Relaxed structures: Pm-3m Na3OCl(100) on Fm-3m PbSe(100)

1 cell of Na3OCl(100) on 1 of PbSe(100), with [001] along [011]; the film is strained by −2.0% and −2.0% in the plane and +1.0% along its normal. The learned potential PET-MAD placed the film on the substrate, for up to three pairs of terminations. DFT then relaxed up to 6 Å on each side of the interface, with the rest of the substrate held and the rest of the film rigid, and the same atoms of each slab alone.

The interface (5 Cl, 15 Na, 5 O, 8 Pb and 8 Se atoms), relaxed in r2SCAN+rVV10:
41
Lattice="4.3452 0 0 0 4.3452 0 0 0 57.6" pbc="T T F"
Pb 2.167 2.171 6.83
Se 4.343 4.338 6.81
Pb 4.342 0 9.707
Se 2.168 2.169 9.715
Se 0 0 12.917
Pb 2.173 2.173 12.917
Pb 0 0 15.989
Se 2.173 2.173 15.989
Se 0 0 19.061
Pb 2.173 2.173 19.061
Pb 0 0 22.134
Se 2.173 2.173 22.134
Pb 2.162 2.162 25.145
Se 4.343 4.342 25.104
Pb 4.312 4.314 28.322
Se 2.14 2.14 28.551
Na 4.314 2.139 30.702
Na 2.139 4.311 30.701
O 4.312 4.312 30.706
Cl 2.135 2.138 32.99
Na 4.312 4.308 32.964
Na 4.306 2.136 35.202
Na 2.135 4.307 35.202
O 4.308 4.309 35.202
Cl 2.134 2.135 37.441
Na 4.308 4.308 37.441
Na 4.306 2.136 39.679
Na 2.135 4.307 39.679
O 4.308 4.309 39.679
Cl 2.134 2.135 41.918
Na 4.308 4.308 41.918
Na 4.306 2.136 44.156
Na 2.135 4.307 44.157
O 4.308 4.309 44.156
Cl 2.127 2.144 46.384
Na 4.304 4.302 46.386
Na 4.318 2.136 48.61
Na 2.137 4.3 48.607
O 4.31 4.309 48.621
Cl 2.123 2.142 50.729
Na 4.31 4.308 50.817

The strained slab of Pm-3m Na3OCl(100) alone (5 Cl, 15 Na and 5 O atoms), relaxed in r2SCAN+rVV10:
25
Lattice="4.3452 0 0 0 4.3452 0 0 0 33.6" pbc="T T F"
Na 4.317 2.129 6.74
Na 2.141 4.299 6.732
O 4.309 4.3 6.788
Cl 2.123 2.131 8.979
Na 4.317 4.292 9.018
Na 4.308 2.126 11.252
Na 2.137 4.297 11.253
O 4.309 4.298 11.253
Cl 2.136 2.125 13.492
Na 4.309 4.298 13.491
Na 4.308 2.126 15.73
Na 2.137 4.297 15.73
O 4.309 4.298 15.73
Cl 2.136 2.125 17.969
Na 4.309 4.298 17.968
Na 4.308 2.126 20.207
Na 2.137 4.297 20.207
O 4.309 4.298 20.207
Cl 2.129 2.134 22.435
Na 4.306 4.292 22.436
Na 4.319 2.126 24.661
Na 2.138 4.29 24.658
O 4.311 4.299 24.672
Cl 2.124 2.131 26.78
Na 4.311 4.298 26.868

The interface (5 Cl, 15 Na, 5 O, 8 Pb and 8 Se atoms), relaxed in r2SCAN+rVV10:
41
Lattice="4.3452 0 0 0 4.3452 0 0 0 57.6" pbc="T T F"
Se 4.343 4.338 6.53
Pb 2.167 2.171 6.55
Pb 4.342 0 9.427
Se 2.168 2.169 9.435
Se 0 0 12.636
Pb 2.173 2.173 12.636
Pb 0 0 15.709
Se 2.173 2.173 15.709
Se 0 0 18.781
Pb 2.173 2.173 18.781
Pb 0 0 21.854
Se 2.173 2.173 21.854
Pb 2.163 2.168 24.965
Se 4.335 4.341 24.952
Pb 4.327 4.338 27.928
Se 2.158 2.166 27.973
Na 2.14 2.153 30.902
Cl 4.311 4.333 31.052
O 2.136 2.158 33.142
Na 4.309 2.161 33.16
Na 2.135 4.331 33.161
Na 2.136 2.157 35.389
Cl 4.308 4.331 35.397
O 2.135 2.157 37.631
Na 4.308 2.156 37.631
Na 2.133 4.33 37.631
Na 2.135 2.157 39.869
Cl 4.307 4.329 39.87
O 2.135 2.157 42.108
Na 4.308 2.156 42.108
Na 2.133 4.33 42.108
Na 2.135 2.157 44.346
Cl 4.307 4.329 44.347
O 2.135 2.157 46.585
Na 4.308 2.156 46.585
Na 2.133 4.33 46.585
Na 2.13 2.152 48.82
Cl 4.3 4.335 48.859
O 2.131 2.156 51.044
Na 4.308 2.152 51.097
Na 2.136 4.329 51.094

The strained slab of Pm-3m Na3OCl(100) alone (5 Cl, 15 Na and 5 O atoms), relaxed in r2SCAN+rVV10:
25
Lattice="4.3452 0 0 0 4.3452 0 0 0 33.6" pbc="T T F"
Na 2.132 2.159 6.737
Cl 4.298 4.336 6.826
O 2.131 2.16 8.931
Na 4.305 2.157 8.945
Na 2.129 4.333 8.946
Na 2.132 2.158 11.167
Cl 4.299 4.337 11.169
O 2.133 2.16 13.396
Na 4.306 2.158 13.397
Na 2.132 4.332 13.396
Na 2.133 2.159 15.635
Cl 4.305 4.331 15.636
O 2.133 2.16 17.874
Na 4.306 2.158 17.874
Na 2.132 4.332 17.873
Na 2.133 2.159 20.112
Cl 4.305 4.331 20.113
O 2.133 2.16 22.351
Na 4.306 2.158 22.351
Na 2.132 4.332 22.351
Na 2.129 2.155 24.586
Cl 4.299 4.337 24.625
O 2.13 2.158 26.81
Na 4.307 2.154 26.863
Na 2.135 4.332 26.86
